Relaxed crystal structures

Y2MgS3F2 (I4/mmm), relaxed in r2SCAN:
{"group": "I4/mmm", "cell": {"a": 3.735, "c": 19.454}, "sites": [["Mg", "2a", 0, 0, 0], ["S", "2b", 0, 0, 0.5], ["S", "4e", 0, 0, 0.1271], ["Y", "4e", 0, 0, 0.3308], ["F", "4d", 0, 0.5, 0.25]]}

YMgS2F (P4/nmm), relaxed in r2SCAN:
{"group": "P4/nmm", "origin": 2, "cell": {"a": 3.732, "c": 12.201}, "sites": [["F", "2a", 0.75, 0.25, 0], ["Y", "2c", 0.25, 0.25, 0.1287], ["S", "2c", 0.25, 0.25, 0.8027], ["Mg", "2c", 0.25, 0.25, 0.5967], ["S", "2c", 0.25, 0.25, 0.3883]]}

LiYSF2 (P4mm), relaxed in r2SCAN:
{"group": "P4mm", "cell": {"a": 3.66, "c": 5.774}, "sites": [["Y", "1a", 0, 0, 0.261], ["S", "1b", 0.5, 0.5, 0.4657], ["Li", "1b", 0.5, 0.5, 0.8873], ["F", "2c", 0.5, 0, 0.0199]]}

Y2MgS2F4 (I4mm), relaxed in r2SCAN:
{"group": "I4mm", "cell": {"a": 5.199, "c": 11.622}, "sites": [["Y", "4b", 0, 0.5, 0.1277], ["Mg", "2a", 0, 0, 0.9395], ["S", "2a", 0, 0, 0.7306], ["S", "2a", 0, 0, 0.2288], ["F", "8c", 0.244, 0.244, 0.009]]}

NaYSF2 (P4mm), relaxed in r2SCAN:
{"group": "P4mm", "cell": {"a": 3.704, "c": 6.499}, "sites": [["Y", "1a", 0, 0, 0.204], ["S", "1b", 0.5, 0.5, 0.3911], ["Na", "1b", 0.5, 0.5, 0.8053], ["F", "2c", 0.5, 0, -0.0041]]}

LiYSF2 (Cmcm), relaxed in r2SCAN:
{"group": "Cmcm", "cell": {"a": 5.084, "b": 11.305, "c": 5.008}, "sites": [["Y", "4c", 0, 0.1323, 0.25], ["Li", "4c", 0, 0.4471, 0.25], ["S", "4c", 0, 0.7458, 0.25], ["F", "8e", 0.2446, 0, 0]]}

LiY2S2F3 (P4mm), relaxed in r2SCAN:
{"group": "P4mm", "cell": {"a": 3.711, "c": 18.375}, "sites": [["F", "2c", 0.5, 0, 0], ["Y", "1a", 0, 0, 0.0765], ["S", "1b", 0.5, 0.5, 0.138], ["Li", "1b", 0.5, 0.5, 0.2734], ["F", "2c", 0.5, 0, 0.3103], ["Y", "1a", 0, 0, 0.3874], ["S", "1b", 0.5, 0.5, 0.4439], ["S", "1a", 0, 0, 0.5551], ["Y", "1b", 0.5, 0.5, 0.596], ["F", "2c", 0.5, 0, 0.69], ["Y", "1a", 0, 0, 0.7668], ["S", "1b", 0.5, 0.5, 0.8282], ["Li", "1b", 0.5, 0.5, 0.9638]]}

LiYSF2 (Cmcm), relaxed in r2SCAN:
{"group": "Cmcm", "cell": {"a": 3.819, "b": 18.218, "c": 3.801}, "sites": [["Li", "4c", 0, 0.0471, 0.25], ["Y", "4c", 0, 0.3525, 0.25], ["S", "4c", 0, 0.1955, 0.25], ["F", "4c", 0, 0.5687, 0.25], ["F", "4c", 0, 0.9393, 0.25]]}

LiYSF2 (Amm2), relaxed in r2SCAN:
{"group": "Amm2", "cell": {"a": 3.755, "b": 3.762, "c": 29.753}, "sites": [["Y", "2b", 0.5, 0, 0.0868], ["Y", "2b", 0.5, 0, 0.2758], ["Y", "2a", 0, 0, 0.9034], ["S", "2a", 0, 0, 0.6226], ["S", "2a", 0, 0, 0.8087], ["S", "2b", 0.5, 0, 0.3762], ["Li", "2a", 0, 0, 0.5228], ["Li", "2b", 0.5, 0, 0.4631], ["Li", "2a", 0, 0, 0.7089], ["F", "2a", 0, 0, 0.041], ["F", "2b", 0.5, 0, 0.5369], ["F", "2a", 0, 0, 0.4601], ["F", "2b", 0.5, 0, 0.9552], ["F", "2a", 0, 0, 0.2273], ["F", "2b", 0.5, 0, 0.7273]]}
